Relaxed structures: PtTe2 on HgI2

In the stack, the two sheets are strained by up to about 3% to share a cell.

The stack (Hg16I32Pt22Te44), relaxed in r2SCAN+rVV10:
114
Lattice="13.7526 0 0 -3.0927 21.923 0 0 0 24.1147" pbc="T T F"
I 2.053 0.683 6.984
I 6.156 2.055 6.983
I 10.261 3.427 6.984
I 0.613 4.796 6.985
I 4.717 6.164 6.986
I 8.821 7.535 6.987
I -0.827 8.907 6.988
I 3.278 10.277 6.99
I 7.382 11.646 6.99
I 11.486 13.017 6.99
I 1.838 14.387 6.99
I 5.943 15.757 6.989
I 10.048 17.127 6.988
I 0.399 18.499 6.986
I 4.504 19.869 6.985
I 8.608 21.237 6.985
Hg 0.003 -0.001 8.796
Hg 4.106 1.369 8.799
Hg 8.206 2.742 8.798
Hg 12.31 4.112 8.794
Hg 2.664 5.479 8.797
Hg 6.768 6.849 8.802
Hg 10.87 8.221 8.804
Hg 1.223 9.593 8.801
Hg 5.33 10.961 8.803
Hg 9.435 12.331 8.806
Hg -0.214 13.702 8.806
Hg 3.891 15.072 8.802
Hg 7.999 16.442 8.801
Hg -1.65 17.812 8.803
Hg 2.452 19.185 8.801
Hg 6.556 20.553 8.795
I 8.922 0.693 10.594
I 13.034 2.053 10.585
I 3.391 3.416 10.6
I 7.489 4.793 10.614
I 11.586 6.166 10.606
I 1.939 7.529 10.598
I 6.05 8.896 10.607
I 10.156 10.275 10.616
I 0.507 11.651 10.613
I 4.61 13.016 10.611
I 8.715 14.384 10.616
I -0.935 15.762 10.615
I 3.172 17.139 10.601
I 7.283 18.502 10.597
I -2.367 19.865 10.61
I 1.728 21.242 10.612
Te 2.604 0.183 14.302
Te 9.488 0.174 14.33
Te 6.077 2.174 14.298
Te 12.95 2.177 14.34
Te 2.662 4.175 14.325
Te 9.549 4.165 14.304
Te -0.732 6.159 14.318
Te 6.135 6.162 14.306
Te 2.737 8.16 14.327
Te 9.609 8.151 14.302
Te -0.677 10.141 14.307
Te 6.2 10.156 14.32
Te 2.792 12.137 14.311
Te 9.67 12.141 14.307
Te -0.611 14.124 14.31
Te 6.264 14.135 14.311
Te 2.855 16.115 14.324
Te 9.734 16.131 14.307
Te -0.547 18.12 14.302
Te 6.319 18.114 14.327
Te 2.924 20.105 14.309
Te 9.788 20.113 14.314
Pt 0.311 0.167 15.711
Pt 7.185 0.169 15.706
Pt 3.782 2.163 15.702
Pt 10.654 2.164 15.717
Pt 0.372 4.157 15.722
Pt 7.249 4.156 15.701
Pt 10.719 6.149 15.704
Pt 3.844 6.151 15.714
Pt 0.437 8.143 15.712
Pt 7.313 8.143 15.703
Pt 3.907 10.138 15.716
Pt 10.78 10.134 15.703
Pt 0.498 12.125 15.708
Pt 7.376 12.131 15.71
Pt 3.969 14.118 15.713
Pt 10.844 14.122 15.703
Pt 0.557 16.113 15.707
Pt 7.439 16.113 15.711
Pt 4.027 18.105 15.715
Pt 10.909 18.11 15.704
Pt 0.625 20.102 15.701
Pt 7.5 20.097 15.719
Te 4.889 0.16 17.101
Te 11.768 0.158 17.109
Te 1.489 2.148 17.107
Te 8.354 2.153 17.104
Te 4.956 4.143 17.103
Te 11.825 4.148 17.11
Te 1.547 6.141 17.11
Te 8.422 6.138 17.1
Te 5.021 8.132 17.106
Te 11.891 8.132 17.103
Te 1.609 10.125 17.109
Te 8.486 10.124 17.104
Te 5.083 12.118 17.11
Te 11.952 12.117 17.102
Te 1.67 14.109 17.104
Te 8.552 14.111 17.105
Te -1.738 16.105 17.102
Te 5.143 16.101 17.107
Te 1.729 18.097 17.104
Te 8.617 18.093 17.108
Te -1.668 20.088 17.103
Te 5.2 20.089 17.107
